Relaxed structures from a DFT study of these cases:
- the Mo-N pair (Mo on Cu's site and interstitial N) in Cu (Fm-3m); 108-site supercell
- Mo on Cu's site in Cu (Fm-3m); 108-site supercell
- interstitial N in Cu (Fm-3m); 108-site supercell

They can include metastable forms, forms that only their symmetry keeps from distorting, and reference structures, such as a clean host or a free molecule. Many lattices were held, and may come from another functional. Learned potentials proposed many of the starting structures, and made any amorphous part.

A supercell with Mo in place of Cu and interstitial N (107 Cu, 1 Mo and 1 N atoms), relaxed in r2SCAN:
109
Lattice="0 0 10.7158 10.7158 0 0 0 10.7158 0" pbc="T T T"
Cu 1.786 0 1.782
Cu 5.183 0 1.818
N 7.144 0 1.758
Cu 9.105 0 1.818
Cu 0.036 1.82 1.794
Cu 3.536 1.82 1.794
Cu 7.144 1.961 1.818
Cu 1.786 3.589 1.795
Cu 5.324 3.608 1.794
Cu 8.964 3.608 1.794
Cu 0.017 5.358 1.795
Cu 3.555 5.358 1.795
Cu 7.144 5.358 1.782
Cu 1.786 7.127 1.795
Cu 5.324 7.108 1.794
Cu 8.964 7.108 1.794
Cu 7.144 8.755 1.818
Cu 0.036 8.896 1.794
Cu 3.536 8.896 1.794
Cu 0.032 0 3.601
Cu 3.54 0 3.601
Cu 1.786 1.8 3.592
Cu 5.324 1.82 3.605
Cu 8.963 1.82 3.605
Cu 0.013 3.585 3.587
Cu 3.559 3.585 3.587
Cu 7.144 3.604 3.601
Cu 1.786 5.358 3.582
Cu 5.344 5.358 3.592
Cu 8.944 5.358 3.592
Cu 0.013 7.131 3.587
Cu 3.559 7.131 3.587
Cu 7.144 7.112 3.601
Cu 1.786 8.916 3.592
Cu 5.324 8.896 3.605
Cu 8.963 8.896 3.605
Cu 7.144 0 3.692
Cu 1.786 0 5.358
Cu 5.339 0 5.377
Cu 8.949 0 5.377
Cu 0.011 1.798 5.372
Cu 3.561 1.798 5.372
Cu 7.144 1.805 5.377
Cu 1.786 3.581 5.363
Cu 5.346 3.583 5.372
Cu 8.941 3.583 5.372
Cu 0.009 5.358 5.363
Cu 3.563 5.358 5.363
Cu 7.144 5.358 5.358
Cu 1.786 7.135 5.363
Cu 5.346 7.133 5.372
Cu 8.941 7.133 5.372
Cu 0.011 8.918 5.372
Cu 3.561 8.918 5.372
Cu 7.144 8.911 5.377
Cu 0.03 0 7.123
Cu 3.542 0 7.123
Cu 1.786 1.798 7.134
Cu 5.344 1.8 7.142
Cu 8.944 1.8 7.142
Cu 0.011 3.583 7.137
Cu 3.561 3.583 7.137
Cu 7.144 3.602 7.123
Cu 1.786 5.358 7.136
Cu 5.346 5.358 7.134
Cu 8.942 5.358 7.134
Cu 0.011 7.133 7.137
Cu 3.561 7.133 7.137
Cu 7.144 7.114 7.123
Cu 1.786 8.918 7.134
Cu 5.344 8.916 7.142
Cu 8.944 8.916 7.142
Cu 7.144 0 7.163
Cu 1.786 0 8.916
Cu 5.285 0 8.881
Cu 9.003 0 8.881
Cu 0.031 1.807 8.905
Cu 3.541 1.807 8.905
Cu 7.144 1.859 8.881
Cu 1.786 3.586 8.918
Cu 5.337 3.603 8.905
Cu 8.951 3.603 8.905
Cu 0.014 5.358 8.918
Cu 3.557 5.358 8.918
Cu 7.144 5.358 8.916
Cu 1.786 7.129 8.918
Cu 5.337 7.113 8.905
Cu 8.951 7.113 8.905
Cu 0.031 8.909 8.905
Cu 3.541 8.909 8.905
Cu 7.144 8.857 8.881
Mo 7.144 0 10.635
Cu 0.02 0 10.695
Cu 3.552 0 10.695
Cu 1.786 1.797 10.707
Cu 5.295 1.849 10.672
Cu 8.993 1.849 10.672
Cu 0.025 3.597 10.708
Cu 3.547 3.597 10.708
Cu 7.144 3.592 10.695
Cu 1.786 5.358 10.712
Cu 5.347 5.358 10.707
Cu 8.941 5.358 10.707
Cu 0.025 7.119 10.708
Cu 3.547 7.119 10.708
Cu 7.144 7.124 10.695
Cu 1.786 8.919 10.707
Cu 5.295 8.866 10.672
Cu 8.993 8.866 10.672

A supercell with Mo in place of Cu and interstitial N (107 Cu, 1 Mo and 1 N atoms), relaxed in r2SCAN:
109
Lattice="0 0 10.7158 10.7158 0 0 0 10.7158 0" pbc="T T T"
Mo 7.182 0 0.028
Cu 10.688 0 0.03
Cu 1.761 1.808 0.028
Cu 5.356 1.844 0.026
Cu 8.962 1.834 0.014
Cu 0.007 3.597 0.008
Cu 3.56 3.605 0.019
Cu 7.154 3.588 0.006
Cu 1.777 5.358 0.014
Cu 5.367 5.358 0.012
Cu 8.934 5.358 0.005
Cu 0.007 7.118 0.008
Cu 3.56 7.111 0.019
Cu 7.154 7.128 0.006
Cu 1.761 8.907 0.028
Cu 5.356 8.872 0.026
Cu 8.962 8.882 0.014
Cu 3.584 0 0.116
Cu 1.77 0 1.813
Cu 5.351 0 1.836
Cu 8.97 0 1.84
Cu 0.003 1.803 1.807
Cu 3.561 1.809 1.817
Cu 7.154 1.83 1.828
Cu 1.78 3.587 1.801
Cu 5.356 3.595 1.805
Cu 8.939 3.591 1.802
Cu 3.568 5.358 1.798
Cu 7.151 5.358 1.795
Cu 10.714 5.358 1.8
Cu 1.78 7.129 1.801
Cu 5.356 7.121 1.805
Cu 8.939 7.125 1.802
Cu 0.003 8.913 1.807
Cu 3.561 8.907 1.817
Cu 7.154 8.886 1.828
Cu 0.011 0 3.594
Cu 3.563 0 3.59
Cu 7.153 0 3.57
Cu 1.775 1.802 3.578
Cu 5.362 1.808 3.579
Cu 8.94 1.802 3.583
Cu 3.568 3.584 3.575
Cu 7.15 3.595 3.586
Cu 10.715 3.584 3.577
Cu 1.781 5.358 3.575
Cu 5.357 5.358 3.58
Cu 8.935 5.358 3.578
Cu 3.568 7.132 3.575
Cu 7.15 7.121 3.586
Cu 10.715 7.132 3.577
Cu 1.775 8.914 3.578
Cu 5.362 8.908 3.579
Cu 8.94 8.914 3.583
Cu 1.775 0 5.34
Cu 5.38 0 5.33
Cu 8.929 0 5.343
Cu 3.568 1.81 5.333
Cu 7.154 1.794 5.347
Cu 10.711 1.8 5.348
Cu 1.781 3.586 5.348
Cu 5.361 3.586 5.348
Cu 3.569 5.358 5.347
Cu 1.781 7.13 5.348
Cu 5.361 7.13 5.348
Cu 3.568 8.906 5.333
Cu 7.154 8.922 5.347
Cu 10.711 8.916 5.348
Cu 8.934 3.585 5.351
Cu 7.151 5.358 5.353
Cu 10.713 5.358 5.35
Cu 8.934 7.131 5.351
Cu 3.581 0 7.008
Cu 7.171 0 7.123
Cu 10.698 0 7.099
Cu 1.759 1.817 7.112
Cu 5.377 1.819 7.108
Cu 8.938 1.808 7.12
Cu 3.569 3.599 7.12
Cu 7.152 3.592 7.125
Cu 10.71 3.589 7.131
Cu 1.776 5.358 7.127
Cu 5.365 5.358 7.124
Cu 8.933 5.358 7.134
Cu 3.569 7.117 7.12
Cu 7.152 7.124 7.125
Cu 10.71 7.127 7.131
Cu 1.759 8.899 7.112
Cu 5.377 8.897 7.108
Cu 8.938 8.908 7.12
Cu 1.619 0 8.923
N 3.513 0 8.908
Cu 5.438 0 8.906
Cu 8.982 0 8.9
Cu 7.166 1.827 8.902
Cu 10.698 1.824 8.922
Cu 3.555 1.919 8.926
Cu 1.763 3.604 8.926
Cu 5.366 3.605 8.918
Cu 8.933 3.592 8.921
Cu 3.566 5.358 8.925
Cu 7.151 5.358 8.926
Cu 10.707 5.358 8.924
Cu 1.763 7.112 8.926
Cu 5.366 7.111 8.918
Cu 8.933 7.124 8.921
Cu 3.555 8.797 8.926
Cu 7.166 8.889 8.902
Cu 10.698 8.892 8.922
